Relaxed structures: SiBiSe3

In SiBiSe3, every Si atom was replaced by Ge or Sn. Each began in the structure of SiBiSe3, and the atoms and the lattice relaxed within its symmetry.

SiBiSe3 (R-3), relaxed in BEEF-vdW (VASP):
{"group": "R-3", "cell": {"a": 6.919, "c": 22.096}, "sites": [["Bi", "6c", 0, 0, 0.1669], ["Se", "18f", 0.0012, 0.6835, 0.5855], ["Si", "6c", 0, 0, 0.4478]]}

SiBiSe3 (R-3), relaxed in HSE06+D3(BJ) (our DFT code):
{"group": "R-3", "cell": {"a": 6.717, "c": 19.742}, "sites": [["Bi", "6c", 0, 0, 0.1673], ["Se", "18f", 0.0028, 0.3231, 0.5939], ["Si", "6c", 0, 0, 0.4423]]}

SiBiSe3 (R-3), relaxed in rev-vdW-DF2 (CP2K):
{"group": "R-3", "cell": {"a": 6.886, "c": 20.404}, "sites": [["Bi", "6c", 0, 0, 0.1673], ["Se", "18f", 0.0031, 0.3212, 0.5931], ["Si", "6c", 0, 0, 0.4435]]}

GeBiSe3 (R-3), relaxed in r2SCAN+D3(BJ) (our DFT code):
{"group": "R-3", "cell": {"a": 6.869, "c": 20.43}, "sites": [["Bi", "6c", 0, 0, 0.1666], ["Ge", "6c", 0, 0, 0.4417], ["Se", "18f", 0.0004, 0.33, 0.5923]]}

GeBiSe3 (R-3), relaxed in rVV10 (our DFT code):
{"group": "R-3", "cell": {"a": 7.019, "c": 20.098}, "sites": [["Bi", "6c", 0, 0, 0.1675], ["Ge", "6c", 0, 0, 0.4393], ["Se", "18f", 0.0005, 0.6638, 0.2623]]}

GeBiSe3 (R-3), relaxed in HSE06+D3(BJ) (our DFT code):
{"group": "R-3", "cell": {"a": 6.792, "c": 19.66}, "sites": [["Bi", "6c", 0, 0, 0.1667], ["Ge", "6c", 0, 0, 0.4397], ["Se", "18f", 0.0006, 0.6683, 0.5954]]}

GeBiSe3 (R-3), relaxed in rev-vdW-DF2 (CP2K):
{"group": "R-3", "cell": {"a": 6.977, "c": 20.232}, "sites": [["Bi", "6c", 0, 0, 0.1671], ["Ge", "6c", 0, 0, 0.4401], ["Se", "18f", 0.0006, 0.6651, 0.2618]]}

SnBiSe3 (R-3), relaxed in rVV10 (our DFT code):
{"group": "R-3", "cell": {"a": 7.183, "c": 20.356}, "sites": [["Bi", "6c", 0, 0, 0.1677], ["Se", "18f", 0.0012, 0.6449, 0.4032], ["Sn", "6c", 0, 0, 0.4318]]}

SnBiSe3 (R-3), relaxed in BEEF-vdW (VASP):
{"group": "R-3", "cell": {"a": 7.178, "c": 22.209}, "sites": [["Bi", "6c", 0, 0, 0.1674], ["Se", "18f", 0.002, 0.3547, 0.4115], ["Sn", "6c", 0, 0, 0.4378]]}

SnBiSe3 (R-3), relaxed in HSE06+D3(BJ) (our DFT code):
{"group": "R-3", "cell": {"a": 6.942, "c": 19.846}, "sites": [["Bi", "6c", 0, 0, 0.1666], ["Se", "18f", 0.0046, 0.6461, 0.4031], ["Sn", "6c", 0, 0, 0.432]]}

SnBiSe3 (R-3), relaxed in rev-vdW-DF2 (CP2K):
{"group": "R-3", "cell": {"a": 7.154, "c": 20.437}, "sites": [["Bi", "6c", 0, 0, 0.1673], ["Se", "18f", 0.0017, 0.3572, 0.4036], ["Sn", "6c", 0, 0, 0.4326]]}

GeBiSe3 (R-3), held on the lattice of SiBiSe3, relaxed in r2SCAN+D3(BJ) (our DFT code):
{"group": "R-3", "cell": {"a": 6.794, "c": 20.516}, "sites": [["Bi", "6c", 0, 0, 0.1667], ["Ge", "6c", 0, 0, 0.4418], ["Se", "18f", 0.0002, 0.3317, 0.5928]]}

GeBiSe3 (R-3), held on the lattice of SiBiSe3, relaxed in rVV10 (our DFT code):
{"group": "R-3", "cell": {"a": 6.925, "c": 20.285}, "sites": [["Bi", "6c", 0, 0, 0.1673], ["Ge", "6c", 0, 0, 0.4398], ["Se", "18f", 0.0009, 0.3321, 0.0708]]}

GeBiSe3 (R-3), held on the lattice of SiBiSe3, relaxed in HSE06+D3(BJ) (our DFT code):
{"group": "R-3", "cell": {"a": 6.717, "c": 19.749}, "sites": [["Bi", "6c", 0, 0, 0.1667], ["Ge", "6c", 0, 0, 0.4398], ["Se", "18f", 0.0002, 0.334, 0.5959]]}

GeBiSe3 (R-3), held on the lattice of SiBiSe3, relaxed in rev-vdW-DF2 (CP2K):
{"group": "R-3", "cell": {"a": 6.885, "c": 20.401}, "sites": [["Bi", "6c", 0, 0, 0.167], ["Ge", "6c", 0, 0, 0.4405], ["Se", "18f", 0.0002, 0.668, 0.9288]]}
